Relaxed structures from a DFT study of an adlayer of NO on Ni(111)

They can include metastable forms and reference structures, such as a clean host or a free molecule. Learned potentials proposed many of the starting structures, and made any amorphous part.

A slab (N11Ni64O11, net moment 28.1 μB), relaxed in rev-vdW-DF2 with the first 32 atoms held:
86
Lattice="9.8909 0 0 -4.9455 8.5658 0 0 0 22.5" pbc="T T F"
Ni 0 0 6
Ni 2.473 0 6
Ni 4.946 0 6
Ni 7.418 0 6
Ni -1.236 2.141 6
Ni 1.236 2.141 6
Ni 3.709 2.141 6
Ni 6.182 2.141 6
Ni -2.473 4.283 6
Ni 0 4.283 6
Ni 2.473 4.283 6
Ni 4.946 4.283 6
Ni -3.709 6.424 6
Ni -1.236 6.424 6
Ni 1.236 6.424 6
Ni 3.709 6.424 6
Ni 0 1.428 8.019
Ni 2.473 1.428 8.019
Ni 4.946 1.428 8.019
Ni 7.418 1.428 8.019
Ni -1.236 3.569 8.019
Ni 1.236 3.569 8.019
Ni 3.709 3.569 8.019
Ni 6.182 3.569 8.019
Ni -2.473 5.71 8.019
Ni 0 5.71 8.019
Ni 2.473 5.71 8.019
Ni 4.946 5.71 8.019
Ni -3.709 7.852 8.019
Ni -1.236 7.852 8.019
Ni 1.236 7.852 8.019
Ni 3.709 7.852 8.019
Ni 1.227 0.704 10.045
Ni 6.183 0.718 10.045
Ni 0.008 2.829 9.993
Ni 2.486 2.849 10.008
Ni 7.418 2.846 10.045
Ni 4.957 2.86 10.038
Ni -1.241 4.997 10.008
Ni 1.234 5.008 9.973
Ni 3.727 5.018 10.012
Ni 6.192 5.008 10.047
Ni -0.003 7.136 10.026
Ni 3.715 0.701 10.063
Ni 8.664 0.713 10.073
Ni -2.483 7.146 10.064
Ni 2.476 7.142 10.064
Ni 4.945 7.126 10.07
Ni 0.036 4.249 11.945
Ni 2.474 4.302 11.942
Ni 7.402 0.052 12.13
Ni 1.289 2.157 12.109
Ni 3.735 2.168 12.094
Ni -2.441 4.245 12.094
Ni 4.932 4.312 12.096
Ni -1.24 6.396 12.091
Ni 1.179 6.37 12.117
Ni 0.01 8.504 12.149
Ni 2.48 0.05 12.163
Ni -1.152 2.175 12.163
Ni 6.176 2.16 12.216
Ni 4.942 8.548 12.181
Ni -3.679 6.405 12.253
Ni 3.626 6.443 12.288
N 0.211 3.051 13.307
N 2.256 5.453 13.329
N 6.14 0.66 13.394
N 2.559 1.55 13.358
N 7.51 2.879 13.38
N 4.808 2.976 13.37
N -2.305 5.57 13.371
N 4.913 5.622 13.42
N -0.066 7.019 13.363
N -3.645 7.914 13.413
N 3.622 8.024 13.423
O 0.246 3.201 14.497
O 2.216 5.307 14.52
O 6.125 0.661 14.59
O 2.549 1.601 14.555
O 7.526 2.889 14.576
O 4.79 2.982 14.565
O -2.274 5.552 14.567
O 4.92 5.579 14.617
O -0.065 6.984 14.56
O -3.617 7.924 14.611
O 3.596 8.047 14.622

A slab (N11Ni64O11, net moment 28.3 μB), relaxed in rev-vdW-DF2 with the first 32 atoms held:
86
Lattice="9.8909 0 0 -4.9455 8.5658 0 0 0 22.5" pbc="T T F"
Ni 0 0 6
Ni 2.473 0 6
Ni 4.946 0 6
Ni 7.418 0 6
Ni -1.236 2.141 6
Ni 1.236 2.141 6
Ni 3.709 2.141 6
Ni 6.182 2.141 6
Ni -2.473 4.283 6
Ni 0 4.283 6
Ni 2.473 4.283 6
Ni 4.946 4.283 6
Ni -3.709 6.424 6
Ni -1.236 6.424 6
Ni 1.236 6.424 6
Ni 3.709 6.424 6
Ni 0 1.428 8.019
Ni 2.473 1.428 8.019
Ni 4.946 1.428 8.019
Ni 7.418 1.428 8.019
Ni -1.236 3.569 8.019
Ni 1.236 3.569 8.019
Ni 3.709 3.569 8.019
Ni 6.182 3.569 8.019
Ni -2.473 5.71 8.019
Ni 0 5.71 8.019
Ni 2.473 5.71 8.019
Ni 4.946 5.71 8.019
Ni -3.709 7.852 8.019
Ni -1.236 7.852 8.019
Ni 1.236 7.852 8.019
Ni 3.709 7.852 8.019
Ni 3.713 0.712 10.018
Ni 6.184 0.721 9.982
Ni 8.671 0.735 10.013
Ni 4.948 2.865 10.049
Ni 1.222 4.975 10.019
Ni 3.713 4.988 10.045
Ni -0.008 7.123 9.973
Ni 2.502 7.125 10.012
Ni 1.248 0.724 10.051
Ni 0 2.842 10.063
Ni 2.471 2.849 10.054
Ni 7.421 2.862 10.058
Ni -1.24 5.002 10.062
Ni 6.169 5.004 10.063
Ni -2.482 7.135 10.055
Ni 4.959 7.146 10.051
Ni 1.269 6.421 11.968
Ni 0.064 8.506 11.984
Ni 2.49 8.544 11.961
Ni -0.008 0.05 12.102
Ni 2.517 0 12.111
Ni 3.741 2.093 12.102
Ni 6.157 2.078 12.109
Ni -0.041 4.288 12.141
Ni 2.444 4.321 12.095
Ni 7.376 4.341 12.12
Ni 3.698 6.447 12.14
Ni -1.163 6.469 12.158
Ni 1.273 2.162 12.261
Ni 8.582 2.155 12.266
Ni 4.904 4.244 12.255
Ni -3.705 6.483 12.256
N 7.233 1.15 13.325
N 0.311 7.204 13.277
N -0.013 1.382 13.419
N 2.626 1.354 13.382
N 4.953 2.669 13.387
N -1.344 3.729 13.398
N 1.248 3.759 13.386
N 6.203 4.976 13.431
N 3.526 5.059 13.388
N -2.35 7.211 13.394
N 4.781 7.309 13.393
O 7.199 1.019 14.517
O 0.408 7.259 14.473
O 2.652 1.346 14.58
O -0.013 1.35 14.616
O 4.96 2.635 14.583
O -1.358 3.748 14.597
O 1.262 3.796 14.583
O 6.221 4.964 14.627
O 3.491 5.058 14.584
O -2.313 7.224 14.591
O 4.764 7.337 14.589

A slab (N11Ni64O11, net moment 28.4 μB), relaxed in rev-vdW-DF2 with the first 32 atoms held:
86
Lattice="9.8909 0 0 -4.9455 8.5658 0 0 0 22.5" pbc="T T F"
Ni 0 0 6
Ni 2.473 0 6
Ni 4.946 0 6
Ni 7.418 0 6
Ni -1.236 2.141 6
Ni 1.236 2.141 6
Ni 3.709 2.141 6
Ni 6.182 2.141 6
Ni -2.473 4.283 6
Ni 0 4.283 6
Ni 2.473 4.283 6
Ni 4.946 4.283 6
Ni -3.709 6.424 6
Ni -1.236 6.424 6
Ni 1.236 6.424 6
Ni 3.709 6.424 6
Ni 0 1.428 8.019
Ni 2.473 1.428 8.019
Ni 4.946 1.428 8.019
Ni 7.418 1.428 8.019
Ni -1.236 3.569 8.019
Ni 1.236 3.569 8.019
Ni 3.709 3.569 8.019
Ni 6.182 3.569 8.019
Ni -2.473 5.71 8.019
Ni 0 5.71 8.019
Ni 2.473 5.71 8.019
Ni 4.946 5.71 8.019
Ni -3.709 7.852 8.019
Ni -1.236 7.852 8.019
Ni 1.236 7.852 8.019
Ni 3.709 7.852 8.019
Ni 1.228 0.728 10.023
Ni 3.722 0.713 9.96
Ni 6.2 0.721 10.02
Ni 4.964 2.85 10.022
Ni 2.461 2.862 10.031
Ni 3.711 4.998 10.031
Ni 6.191 4.993 10.048
Ni -2.476 7.138 10.015
Ni -0.002 7.115 9.998
Ni 2.479 7.128 10.042
Ni 4.94 7.139 10.043
Ni 8.653 0.72 10.058
Ni 0.001 2.839 10.073
Ni 7.438 2.861 10.073
Ni -1.237 4.981 10.072
Ni 1.219 4.999 10.063
Ni 2.519 0.036 11.978
Ni 3.753 2.107 11.99
Ni -0.008 8.564 11.961
Ni 0.037 0.004 12.107
Ni 6.157 2.102 12.142
Ni 4.909 4.242 12.081
Ni 2.472 4.308 12.09
Ni -1.25 6.444 12.105
Ni -3.693 6.474 12.092
Ni 2.455 8.507 12.105
Ni -0.007 4.256 12.175
Ni 3.731 6.412 12.219
Ni 1.169 6.452 12.153
Ni 1.319 2.141 12.273
Ni 8.639 2.09 12.29
Ni 7.37 4.309 12.26
N 2.813 1.277 13.301
N -0.175 7.347 13.305
N 7.239 1.237 13.399
N 0.07 1.305 13.431
N 5.981 3.495 13.378
N 1.323 3.724 13.402
N 3.726 4.842 13.365
N -2.488 5.899 13.376
N 2.404 7.113 13.382
N 5.077 7.206 13.372
N -1.238 3.613 13.451
O 2.902 1.213 14.499
O -0.204 7.492 14.495
O 7.214 1.2 14.595
O 0.084 1.259 14.628
O 5.938 3.499 14.575
O -1.237 3.639 14.649
O 1.367 3.747 14.6
O 3.734 4.82 14.56
O -2.485 5.946 14.572
O 2.382 7.107 14.578
O 5.09 7.2 14.569

A slab (N12Ni64O12, net moment 28.4 μB), relaxed in rev-vdW-DF2 with the first 32 atoms held:
88
Lattice="9.8909 0 0 -4.9455 8.5658 0 0 0 22.5" pbc="T T F"
Ni 0 0 6
Ni 2.473 0 6
Ni 4.946 0 6
Ni 7.418 0 6
Ni -1.236 2.141 6
Ni 1.236 2.141 6
Ni 3.709 2.141 6
Ni 6.182 2.141 6
Ni -2.473 4.283 6
Ni 0 4.283 6
Ni 2.473 4.283 6
Ni 4.946 4.283 6
Ni -3.709 6.424 6
Ni -1.236 6.424 6
Ni 1.236 6.424 6
Ni 3.709 6.424 6
Ni 0 1.428 8.019
Ni 2.473 1.428 8.019
Ni 4.946 1.428 8.019
Ni 7.418 1.428 8.019
Ni -1.236 3.569 8.019
Ni 1.236 3.569 8.019
Ni 3.709 3.569 8.019
Ni 6.182 3.569 8.019
Ni -2.473 5.71 8.019
Ni 0 5.71 8.019
Ni 2.473 5.71 8.019
Ni 4.946 5.71 8.019
Ni -3.709 7.852 8.019
Ni -1.236 7.852 8.019
Ni 1.236 7.852 8.019
Ni 3.709 7.852 8.019
Ni 1.236 0.718 10.032
Ni 3.701 0.706 10.04
Ni 6.188 0.715 10.046
Ni 8.663 0.716 10.008
Ni 0.006 2.846 10.033
Ni 7.414 2.849 10.032
Ni 2.476 2.854 10.036
Ni 4.952 2.855 10.046
Ni -1.237 5 10.033
Ni 1.229 4.989 10.04
Ni 3.715 4.998 10.046
Ni 6.19 4.999 10.008
Ni -2.466 7.129 10.032
Ni 0.003 7.136 10.036
Ni 2.479 7.138 10.046
Ni 4.941 7.133 10.032
Ni 0.006 -0.001 12.093
Ni 7.458 0.017 12.11
Ni -1.228 2.138 12.094
Ni 3.709 2.138 12.1
Ni -2.467 4.282 12.093
Ni -0.035 4.256 12.108
Ni 2.477 4.274 12.101
Ni 4.985 4.3 12.11
Ni -3.701 6.42 12.094
Ni 1.236 6.421 12.1
Ni -2.508 8.538 12.109
Ni 0.004 8.556 12.1
Ni 6.152 2.118 12.199
Ni 1.274 2.155 12.192
Ni -1.199 6.438 12.193
Ni 3.679 6.402 12.199
N 1.199 0.669 13.37
N 4.774 1.321 13.37
N 7.482 1.44 13.364
N -0.051 2.837 13.368
N 2.658 2.955 13.379
N 6.232 3.607 13.364
N -1.275 4.951 13.368
N 2.301 5.604 13.37
N 5.009 5.722 13.364
N -2.524 7.12 13.37
N 0.184 7.237 13.379
N 3.76 7.891 13.364
O 1.203 0.672 14.565
O 4.765 1.317 14.566
O 7.479 1.436 14.56
O -0.046 2.841 14.563
O 2.668 2.96 14.574
O 6.229 3.606 14.56
O -1.271 4.954 14.563
O 2.292 5.6 14.566
O 5.006 5.719 14.56
O -2.521 7.123 14.565
O 0.195 7.242 14.574
O 3.757 7.89 14.56

A slab (N12Ni64O12, net moment 28.2 μB), relaxed in rev-vdW-DF2 with the first 32 atoms held:
88
Lattice="9.8909 0 0 -4.9455 8.5658 0 0 0 22.5" pbc="T T F"
Ni 0 0 6
Ni 2.473 0 6
Ni 4.946 0 6
Ni 7.418 0 6
Ni -1.236 2.141 6
Ni 1.236 2.141 6
Ni 3.709 2.141 6
Ni 6.182 2.141 6
Ni -2.473 4.283 6
Ni 0 4.283 6
Ni 2.473 4.283 6
Ni 4.946 4.283 6
Ni -3.709 6.424 6
Ni -1.236 6.424 6
Ni 1.236 6.424 6
Ni 3.709 6.424 6
Ni 0 1.428 8.019
Ni 2.473 1.428 8.019
Ni 4.946 1.428 8.019
Ni 7.418 1.428 8.019
Ni -1.236 3.569 8.019
Ni 1.236 3.569 8.019
Ni 3.709 3.569 8.019
Ni 6.182 3.569 8.019
Ni -2.473 5.71 8.019
Ni 0 5.71 8.019
Ni 2.473 5.71 8.019
Ni 4.946 5.71 8.019
Ni -3.709 7.852 8.019
Ni -1.236 7.852 8.019
Ni 1.236 7.852 8.019
Ni 3.709 7.852 8.019
Ni 1.244 0.708 10.004
Ni 3.712 0.724 10.043
Ni 6.186 0.713 10.013
Ni 8.66 0.727 10.035
Ni -0.008 2.85 10.036
Ni 2.489 2.85 10.034
Ni -1.233 4.994 10.018
Ni 1.24 5.01 10.046
Ni 3.716 4.992 10.009
Ni 6.188 5.004 10.048
Ni 0.011 7.13 10.045
Ni 2.464 7.131 10.036
Ni 4.959 7.126 10.034
Ni 4.941 2.843 10.052
Ni 7.432 2.847 10.054
Ni -2.479 7.124 10.051
Ni 1.251 2.119 12.04
Ni 4.959 0.004 12.075
Ni 7.439 0.004 12.068
Ni 6.196 2.131 12.117
Ni -2.454 4.281 12.104
Ni 0.012 4.275 12.09
Ni 2.49 4.28 12.082
Ni 4.948 4.275 12.087
Ni -1.218 6.41 12.108
Ni 3.711 6.41 12.061
Ni -4.924 8.553 12.059
Ni -2.464 8.552 12.09
Ni 3.746 2.135 12.235
Ni 8.645 2.139 12.234
Ni -3.671 6.415 12.239
Ni 1.242 6.395 12.233
N 1.246 0.711 13.285
N 6.203 0.686 13.305
N 1.255 3.532 13.274
N 6.192 3.572 13.314
N -1.214 4.98 13.329
N 3.723 4.995 13.303
N 3.728 7.839 13.272
N -1.209 7.85 13.304
N -1.171 2.119 13.944
N 3.669 2.134 13.946
N 6.145 6.425 13.949
N 1.268 6.454 13.944
O 6.205 0.644 14.512
O 1.238 0.732 14.492
O 1.259 3.49 14.483
O 6.189 3.594 14.524
O -1.209 4.964 14.537
O 3.739 5.002 14.511
O 3.732 7.827 14.482
O -1.184 7.857 14.514
O 4.118 2.119 15.005
O 8.275 2.165 15.004
O 1.183 6.008 15
O -3.298 6.468 15.007

A slab (N12Ni64O12, net moment 28.4 μB), relaxed in rev-vdW-DF2 with the first 32 atoms held:
88
Lattice="9.8909 0 0 -4.9455 8.5658 0 0 0 22.5" pbc="T T F"
Ni 0 0 6
Ni 2.473 0 6
Ni 4.946 0 6
Ni 7.418 0 6
Ni -1.236 2.141 6
Ni 1.236 2.141 6
Ni 3.709 2.141 6
Ni 6.182 2.141 6
Ni -2.473 4.283 6
Ni 0 4.283 6
Ni 2.473 4.283 6
Ni 4.946 4.283 6
Ni -3.709 6.424 6
Ni -1.236 6.424 6
Ni 1.236 6.424 6
Ni 3.709 6.424 6
Ni 0 1.428 8.019
Ni 2.473 1.428 8.019
Ni 4.946 1.428 8.019
Ni 7.418 1.428 8.019
Ni -1.236 3.569 8.019
Ni 1.236 3.569 8.019
Ni 3.709 3.569 8.019
Ni 6.182 3.569 8.019
Ni -2.473 5.71 8.019
Ni 0 5.71 8.019
Ni 2.473 5.71 8.019
Ni 4.946 5.71 8.019
Ni -3.709 7.852 8.019
Ni -1.236 7.852 8.019
Ni 1.236 7.852 8.019
Ni 3.709 7.852 8.019
Ni 6.191 0.718 10.041
Ni 8.671 0.693 10.041
Ni 0.012 2.825 9.996
Ni 7.422 2.841 10.031
Ni 4.953 2.856 10.035
Ni -1.242 4.998 9.991
Ni 1.246 5.011 9.977
Ni 6.184 5.002 10.04
Ni 0.003 7.14 10.017
Ni 2.488 7.135 10.041
Ni 1.236 0.714 10.061
Ni 3.717 0.706 10.059
Ni 2.473 2.857 10.057
Ni 3.706 5 10.05
Ni -2.48 7.146 10.055
Ni 4.955 7.131 10.088
Ni -0.003 4.27 11.904
Ni 7.416 0.009 12.101
Ni -1.204 2.124 12.077
Ni 3.746 2.165 12.103
Ni -2.413 4.239 12.065
Ni 2.403 4.312 12.125
Ni 4.928 4.277 12.089
Ni -1.204 6.402 12.067
Ni 1.21 6.422 12.087
Ni 0.029 8.531 12.137
Ni 2.514 0.021 12.15
Ni 1.283 2.168 12.241
Ni 6.196 2.158 12.21
Ni -3.636 6.367 12.233
Ni 3.705 6.404 12.226
Ni -4.911 8.542 12.248
N 0.968 3.721 13.315
N -2.243 5.551 13.348
N -0.057 7.052 13.345
N 6.207 0.665 13.381
N 2.674 1.44 13.396
N -0.062 1.472 13.405
N 7.582 2.91 13.353
N 4.85 2.953 13.376
N 4.982 5.578 13.402
N 2.365 5.721 13.376
N -3.558 7.819 13.428
N 3.602 7.903 13.409
O 7.604 2.933 14.548
O 0.828 3.802 14.501
O -2.202 5.525 14.542
O -0.069 7.023 14.541
O 6.202 0.66 14.577
O -0.088 1.492 14.6
O 2.7 1.47 14.593
O 4.848 2.959 14.571
O 4.981 5.544 14.598
O 2.353 5.714 14.571
O -3.53 7.81 14.624
O 3.575 7.913 14.604

A slab (N12Ni64O12, net moment 28.3 μB), relaxed in rev-vdW-DF2 with the first 32 atoms held:
88
Lattice="9.8909 0 0 -4.9455 8.5658 0 0 0 22.5" pbc="T T F"
Ni 0 0 6
Ni 2.473 0 6
Ni 4.946 0 6
Ni 7.418 0 6
Ni -1.236 2.141 6
Ni 1.236 2.141 6
Ni 3.709 2.141 6
Ni 6.182 2.141 6
Ni -2.473 4.283 6
Ni 0 4.283 6
Ni 2.473 4.283 6
Ni 4.946 4.283 6
Ni -3.709 6.424 6
Ni -1.236 6.424 6
Ni 1.236 6.424 6
Ni 3.709 6.424 6
Ni 0 1.428 8.019
Ni 2.473 1.428 8.019
Ni 4.946 1.428 8.019
Ni 7.418 1.428 8.019
Ni -1.236 3.569 8.019
Ni 1.236 3.569 8.019
Ni 3.709 3.569 8.019
Ni 6.182 3.569 8.019
Ni -2.473 5.71 8.019
Ni 0 5.71 8.019
Ni 2.473 5.71 8.019
Ni 4.946 5.71 8.019
Ni -3.709 7.852 8.019
Ni -1.236 7.852 8.019
Ni 1.236 7.852 8.019
Ni 3.709 7.852 8.019
Ni 8.664 0.709 10.016
Ni 0.012 2.839 10.036
Ni 7.421 2.841 9.987
Ni 4.945 2.854 10.033
Ni -1.218 5.017 9.995
Ni 1.227 4.984 10.041
Ni 3.701 5.002 10.037
Ni 6.172 5.012 9.983
Ni 0.005 7.133 10.045
Ni 4.942 7.135 10.037
Ni 1.25 0.71 10.067
Ni 3.709 0.718 10.067
Ni 6.179 0.696 10.055
Ni 2.479 2.843 10.058
Ni -2.459 7.15 10.058
Ni 2.482 7.139 10.053
Ni 7.404 4.289 11.901
Ni 7.439 0.025 12.146
Ni 8.631 2.134 12.092
Ni 6.207 2.158 12.075
Ni -0.081 4.244 12.122
Ni 2.448 4.269 12.093
Ni 4.996 4.311 12.069
Ni -3.681 6.435 12.085
Ni 1.258 6.398 12.097
Ni 0.031 8.535 12.144
Ni 4.943 8.552 12.105
Ni 1.229 2.154 12.225
Ni 3.781 2.188 12.225
Ni -1.197 6.383 12.238
Ni 3.713 6.396 12.222
Ni 2.499 0.011 12.252
N 7.366 1.511 13.346
N -1.522 4.83 13.319
N 1.125 0.657 13.417
N 3.854 0.737 13.431
N -0.106 2.842 13.382
N 2.507 2.975 13.408
N 5.174 3.006 13.357
N 2.366 5.604 13.368
N 5.101 5.647 13.352
N -2.539 7.085 13.413
N 0.192 7.116 13.397
N 3.732 7.894 13.379
O 7.355 1.543 14.543
O -1.665 4.749 14.504
O 5.122 5.62 14.548
O 1.097 0.648 14.611
O 3.885 0.748 14.626
O -0.113 2.856 14.576
O 2.511 3.012 14.603
O 5.209 3.029 14.55
O 2.36 5.6 14.565
O -2.563 7.068 14.607
O 0.225 7.088 14.594
O 3.725 7.901 14.577

A slab (N13Ni64O13, net moment 28.4 μB), relaxed in rev-vdW-DF2 with the first 32 atoms held:
90
Lattice="9.8909 0 0 -4.9455 8.5658 0 0 0 22.5" pbc="T T F"
Ni 0 0 6
Ni 2.473 0 6
Ni 4.946 0 6
Ni 7.418 0 6
Ni -1.236 2.141 6
Ni 1.236 2.141 6
Ni 3.709 2.141 6
Ni 6.182 2.141 6
Ni -2.473 4.283 6
Ni 0 4.283 6
Ni 2.473 4.283 6
Ni 4.946 4.283 6
Ni -3.709 6.424 6
Ni -1.236 6.424 6
Ni 1.236 6.424 6
Ni 3.709 6.424 6
Ni 0 1.428 8.019
Ni 2.473 1.428 8.019
Ni 4.946 1.428 8.019
Ni 7.418 1.428 8.019
Ni -1.236 3.569 8.019
Ni 1.236 3.569 8.019
Ni 3.709 3.569 8.019
Ni 6.182 3.569 8.019
Ni -2.473 5.71 8.019
Ni 0 5.71 8.019
Ni 2.473 5.71 8.019
Ni 4.946 5.71 8.019
Ni -3.709 7.852 8.019
Ni -1.236 7.852 8.019
Ni 1.236 7.852 8.019
Ni 3.709 7.852 8.019
Ni 1.232 0.706 10.028
Ni 6.18 0.715 10.05
Ni 8.664 0.709 10.03
Ni 2.485 2.848 10.021
Ni 0.002 2.869 10.019
Ni 7.411 2.85 10.028
Ni -1.222 4.989 10.031
Ni 1.226 4.989 10.02
Ni 3.713 5.005 10.028
Ni 6.186 5.003 10.033
Ni -2.476 7.131 10.033
Ni 0.001 7.147 10.029
Ni 2.481 7.133 10.03
Ni 3.714 0.714 10.051
Ni 4.948 2.851 10.051
Ni 4.949 7.136 10.074
Ni 1.236 2.156 12.044
Ni 2.46 4.276 12.045
Ni 7.412 0.004 12.084
Ni -1.224 2.165 12.057
Ni -2.449 4.277 12.076
Ni 4.953 4.278 12.086
Ni -1.219 6.408 12.076
Ni 1.223 6.402 12.059
Ni -2.464 8.562 12.086
Ni -0.002 0.028 12.21
Ni 3.689 2.153 12.212
Ni 6.209 2.156 12.21
Ni -0.025 4.299 12.221
Ni -3.687 6.412 12.21
Ni 3.684 6.413 12.211
Ni 0.002 8.535 12.209
N 0.008 1.58 13.324
N 2.342 2.931 13.324
N -2.348 5.638 13.344
N 2.344 5.628 13.325
N 3.612 0.659 13.396
N 6.279 0.659 13.397
N 7.556 2.926 13.352
N 4.945 2.967 13.396
N 4.939 5.597 13.387
N 0.008 6.985 13.352
N -3.614 7.915 13.387
N 3.608 7.911 13.388
N 0.055 4.249 13.935
O 0.008 1.607 14.524
O 2.313 2.947 14.523
O -2.359 5.645 14.544
O 2.323 5.615 14.526
O 3.59 0.648 14.591
O 6.299 0.647 14.591
O 7.553 2.925 14.55
O 4.943 2.992 14.592
O 4.939 5.577 14.583
O 0.007 6.989 14.551
O -3.596 7.926 14.583
O 3.59 7.921 14.585
O -0.257 4.446 15.018

A slab (N13Ni64O13, net moment 29.1 μB), relaxed in rev-vdW-DF2 with the first 32 atoms held:
90
Lattice="9.8909 0 0 -4.9455 8.5658 0 0 0 22.5" pbc="T T F"
Ni 0 0 6
Ni 2.473 0 6
Ni 4.946 0 6
Ni 7.418 0 6
Ni -1.236 2.141 6
Ni 1.236 2.141 6
Ni 3.709 2.141 6
Ni 6.182 2.141 6
Ni -2.473 4.283 6
Ni 0 4.283 6
Ni 2.473 4.283 6
Ni 4.946 4.283 6
Ni -3.709 6.424 6
Ni -1.236 6.424 6
Ni 1.236 6.424 6
Ni 3.709 6.424 6
Ni 0 1.428 8.019
Ni 2.473 1.428 8.019
Ni 4.946 1.428 8.019
Ni 7.418 1.428 8.019
Ni -1.236 3.569 8.019
Ni 1.236 3.569 8.019
Ni 3.709 3.569 8.019
Ni 6.182 3.569 8.019
Ni -2.473 5.71 8.019
Ni 0 5.71 8.019
Ni 2.473 5.71 8.019
Ni 4.946 5.71 8.019
Ni -3.709 7.852 8.019
Ni -1.236 7.852 8.019
Ni 1.236 7.852 8.019
Ni 3.709 7.852 8.019
Ni 1.231 0.706 10.032
Ni 3.712 0.715 10.018
Ni 6.195 0.706 10.031
Ni 8.659 0.702 10.05
Ni -0.005 2.858 10.036
Ni 2.479 2.852 10.018
Ni 4.946 2.852 10.018
Ni 7.431 2.859 10.035
Ni -1.232 4.994 10.042
Ni 1.231 4.999 10.036
Ni 3.713 5.006 10.032
Ni 6.195 4.999 10.035
Ni -2.468 7.125 10.035
Ni 0.003 7.126 10.035
Ni 2.485 7.141 10.05
Ni 4.941 7.141 10.051
Ni 2.498 0 12.068
Ni 4.932 0 12.067
Ni -1.231 2.142 12.115
Ni 1.256 2.153 12.069
Ni 6.175 2.153 12.067
Ni 0.018 4.273 12.097
Ni 2.473 4.26 12.069
Ni 4.958 4.261 12.068
Ni 7.411 4.272 12.096
Ni -3.701 6.419 12.115
Ni -1.231 6.436 12.096
Ni 1.238 6.419 12.116
Ni 0.036 0.014 12.227
Ni 7.395 0.014 12.226
Ni 3.716 2.138 12.161
Ni 3.715 6.386 12.227
N 3.716 0.61 13.34
N 2.393 2.901 13.34
N 5.038 2.901 13.34
N 0.069 1.572 13.358
N 7.361 1.572 13.358
N 2.381 5.578 13.358
N 5.048 5.578 13.358
N -3.543 7.829 13.358
N 1.083 7.829 13.358
N 3.715 7.848 13.433
N -2.443 4.294 13.818
N -0.017 4.293 13.818
N -1.231 6.393 13.818
O 3.716 0.626 14.537
O 2.407 2.893 14.537
O 5.025 2.893 14.537
O 0.1 1.572 14.559
O 7.33 1.571 14.558
O 2.398 5.552 14.559
O 5.033 5.551 14.559
O 3.715 7.848 14.629
O -3.527 7.856 14.559
O 1.068 7.858 14.558
O 0.187 4.175 14.95
O 7.248 4.172 14.95
O -1.226 6.627 14.95

A slab (N14Ni64O14, net moment 28.5 μB), relaxed in rev-vdW-DF2 with the first 32 atoms held:
92
Lattice="9.8909 0 0 -4.9455 8.5658 0 0 0 22.5" pbc="T T F"
Ni 0 0 6
Ni 2.473 0 6
Ni 4.946 0 6
Ni 7.418 0 6
Ni -1.236 2.141 6
Ni 1.236 2.141 6
Ni 3.709 2.141 6
Ni 6.182 2.141 6
Ni -2.473 4.283 6
Ni 0 4.283 6
Ni 2.473 4.283 6
Ni 4.946 4.283 6
Ni -3.709 6.424 6
Ni -1.236 6.424 6
Ni 1.236 6.424 6
Ni 3.709 6.424 6
Ni 0 1.428 8.019
Ni 2.473 1.428 8.019
Ni 4.946 1.428 8.019
Ni 7.418 1.428 8.019
Ni -1.236 3.569 8.019
Ni 1.236 3.569 8.019
Ni 3.709 3.569 8.019
Ni 6.182 3.569 8.019
Ni -2.473 5.71 8.019
Ni 0 5.71 8.019
Ni 2.473 5.71 8.019
Ni 4.946 5.71 8.019
Ni -3.709 7.852 8.019
Ni -1.236 7.852 8.019
Ni 1.236 7.852 8.019
Ni 3.709 7.852 8.019
Ni 1.227 0.719 10.031
Ni 3.705 0.717 10.025
Ni 6.193 0.718 10.025
Ni 8.672 0.719 10.031
Ni 0.004 2.837 10.031
Ni 4.95 2.854 10.048
Ni -1.234 4.985 10.025
Ni 1.24 4.985 10.024
Ni 3.714 4.994 10.048
Ni 6.185 4.994 10.048
Ni -2.477 7.14 10.025
Ni 0.004 7.136 9.997
Ni 2.485 7.141 10.024
Ni 2.478 2.853 10.054
Ni 7.421 2.854 10.054
Ni 4.95 7.134 10.054
Ni -1.192 6.445 12.043
Ni 1.203 6.444 12.042
Ni 0.005 8.517 12.043
Ni 0.005 4.281 12.059
Ni -2.466 8.562 12.06
Ni 2.477 8.563 12.059
Ni 1.254 2.146 12.19
Ni 3.731 2.11 12.165
Ni 6.17 2.11 12.165
Ni 8.648 2.145 12.191
Ni -2.451 4.309 12.165
Ni 2.461 4.308 12.164
Ni 4.95 4.28 12.17
Ni -3.671 6.421 12.165
Ni 3.681 6.422 12.164
Ni 4.95 8.549 12.19
N 0.007 7.134 13.303
N 4.951 1.222 13.353
N 2.516 1.349 13.368
N 7.386 1.349 13.368
N 0.006 1.424 13.405
N -1.184 3.636 13.368
N 1.195 3.637 13.368
N 3.699 3.557 13.378
N 6.203 3.557 13.377
N 4.951 5.726 13.378
N -2.291 5.809 13.353
N 2.303 5.809 13.353
N -3.619 7.854 13.368
N 3.63 7.854 13.368
O 4.951 1.19 14.544
O -2.264 5.825 14.545
O 2.275 5.825 14.544
O 0.007 7.134 14.5
O 0.006 1.425 14.597
O 2.533 1.351 14.56
O 7.369 1.351 14.56
O -1.194 3.65 14.56
O 1.205 3.65 14.56
O 3.703 3.559 14.572
O 6.198 3.559 14.571
O 4.951 5.72 14.572
O -3.613 7.838 14.56
O 3.623 7.838 14.56
